Relaxed surfaces of LiPtGa (P-3m1)

Miller indices refer to the conventional cell with roughly a = 4.3 Å, c = 5.2 Å. A slab's termination, or an adsorbate's site, needn't be the most stable one. Unless it was free, the lattice is the bulk crystal's, which may come from another functional.

A (0001) slab (12 Ga, 12 Li and 12 Pt atoms), relaxed in PBEsol:
36
Lattice="4.3061 0 0 0 7.4583 0 0 0 29.72" pbc="T T F"
Li 0 7.455 7.103
Ga 0 2.543 8.154
Ga 2.153 6.118 8.153
Pt 2.153 1.163 8.624
Pt 0 5.015 8.811
Li 2.153 3.672 9.452
Li 0 0.034 9.686
Pt 0 2.514 10.73
Pt 2.153 6.188 10.734
Ga 2.153 1.231 11.202
Ga 0 4.986 11.335
Li 2.153 3.698 12.198
Li 0 0.03 12.267
Ga 0 2.497 13.301
Ga 2.153 6.202 13.266
Pt 2.153 1.235 13.818
Pt 0 4.974 13.89
Li 2.153 3.709 14.841
Li 0 0.02 14.879
Pt 2.153 6.213 15.83
Pt 0 2.495 15.902
Ga 2.153 1.232 16.419
Ga 0 4.986 16.454
Li 0 0.031 17.522
Li 2.153 3.699 17.453
Ga 2.153 6.201 18.385
Ga 0 2.498 18.518
Pt 2.153 1.215 18.99
Pt 0 4.999 18.986
Li 2.153 3.695 20.034
Li 0 0.057 20.268
Pt 2.153 6.173 20.909
Pt 0 2.566 21.096
Ga 2.153 1.186 21.566
Ga 0 5.07 21.567
Li 2.153 3.733 22.617

A (0001) slab (6 Ga, 6 Li and 6 Pt atoms), relaxed in PBEsol with the first 6 atoms held:
18
Lattice="4.3061 0 0 -2.153 3.7292 0 0 0 28.7405" pbc="T T F"
Li 0 0 12.277
Ga 0 2.486 13.256
Pt 2.153 1.243 13.869
Li 0 0 14.86
Pt 0 2.486 15.851
Ga 2.153 1.243 16.464
Li 0 0 7.124
Ga 0 2.486 8.184
Pt 2.153 1.243 8.643
Li 0 0 9.689
Pt 0 2.486 10.723
Ga 2.153 1.243 11.25
Li 0 0 17.511
Ga 0 2.486 18.412
Pt 2.153 1.243 19.001
Li 0 0 20.274
Pt 0 2.486 20.919
Ga 2.153 1.243 21.59

A (10-10) slab (16 Ga, 16 Li and 16 Pt atoms), relaxed in PBEsol:
48
Lattice="5.1667 0 0 0 8.6121 0 0 0 29.1367" pbc="T T F"
Li 0.274 4.306 7.144
Li 1.965 0 7.209
Ga 3.429 2.202 8.355
Ga 3.429 6.41 8.355
Pt 0.876 2.108 8.52
Pt 0.876 6.504 8.52
Pt 4.157 0 9.435
Ga 1.712 4.306 9.458
Pt 4.262 4.306 9.564
Ga 1.593 0 9.725
Li 5.124 2.114 10.89
Li 2.562 2.2 10.893
Li 2.562 6.412 10.893
Li 5.124 6.498 10.89
Ga 3.588 0 11.98
Pt 1.067 4.306 11.981
Ga 3.643 4.306 12.072
Pt 1.008 0 12.178
Pt 4.159 2.111 13.324
Ga 1.591 2.193 13.332
Ga 1.591 6.419 13.332
Pt 4.159 6.501 13.324
Li 2.564 0 14.537
Li 0.017 4.306 14.481
Li 2.602 4.306 14.6
Li 5.149 0 14.656
Ga 3.575 2.113 15.805
Pt 1.008 2.195 15.813
Pt 1.008 6.418 15.813
Ga 3.575 6.499 15.805
Pt 4.158 4.306 16.958
Ga 1.524 0 17.064
Pt 4.1 0 17.156
Ga 1.578 4.306 17.157
Li 2.605 2.106 18.244
Li 0.043 2.192 18.247
Li 0.043 6.42 18.247
Li 2.605 6.506 18.244
Ga 3.574 4.306 19.412
Pt 0.905 0 19.573
Ga 3.454 0 19.679
Pt 1.009 4.306 19.702
Pt 4.29 2.198 20.617
Pt 4.29 6.414 20.617
Ga 1.737 2.104 20.781
Ga 1.737 6.508 20.781
Li 3.202 4.306 21.928
Li 4.893 0 21.992

A (01-12) slab (10 Ga, 10 Li and 10 Pt atoms), relaxed in PBEsol:
30
Lattice="4.3061 0 0 0 9.0731 0 0 0 22.9281" pbc="T T F"
Li 0 0.076 6.562
Li 2.153 4.545 6.999
Ga 0 6.399 7.072
Ga 0 2.743 7.298
Pt 2.153 1.542 7.376
Pt 2.153 7.596 7.421
Pt 0 4.688 8.973
Li 2.153 3.125 9.318
Li 0 7.704 9.334
Ga 2.153 0.081 9.369
Ga 2.153 5.994 9.399
Pt 0 1.398 9.516
Ga 0 3.249 11.211
Pt 2.153 7.646 11.377
Li 2.153 1.594 11.464
Li 0 6.131 11.464
Pt 2.153 4.616 11.552
Ga 0 9.013 11.717
Pt 0 1.791 13.413
Ga 2.153 6.268 13.529
Li 2.153 0.063 13.61
Ga 2.153 3.108 13.559
Li 0 4.558 13.594
Pt 0 7.573 13.955
Pt 2.153 4.666 15.507
Ga 0 0.446 15.63
Pt 2.153 1.647 15.552
Ga 0 5.863 15.856
Li 2.153 7.716 15.929
Li 0 3.113 16.366

A (11-20) slab (10 Ga, 10 Li and 10 Pt atoms), relaxed in PBEsol:
30
Lattice="5.1667 0 0 0 7.4583 0 0 0 22.8321" pbc="T T F"
Li 0 0 6.915
Li 2.583 0 7.145
Ga 1.719 2.586 7.056
Ga 3.448 4.873 7.056
Pt 4.276 2.511 7.28
Pt 0.89 4.947 7.28
Pt 0.997 1.242 9.167
Pt 4.169 6.216 9.167
Ga 3.56 1.219 9.279
Ga 1.606 6.24 9.279
Li 0 3.729 9.359
Li 2.583 3.729 9.382
Li 0 0 11.416
Li 2.583 0 11.416
Ga 1.514 2.409 11.416
Pt 4.102 2.493 11.416
Pt 1.065 4.965 11.416
Ga 3.652 5.049 11.416
Li 0 3.729 13.473
Li 2.583 3.729 13.451
Ga 3.56 1.219 13.553
Ga 1.606 6.24 13.553
Pt 0.997 1.242 13.665
Pt 4.169 6.216 13.665
Pt 4.276 2.511 15.552
Pt 0.89 4.947 15.552
Li 2.583 0 15.687
Ga 1.719 2.586 15.777
Ga 3.448 4.873 15.777
Li 0 0 15.917
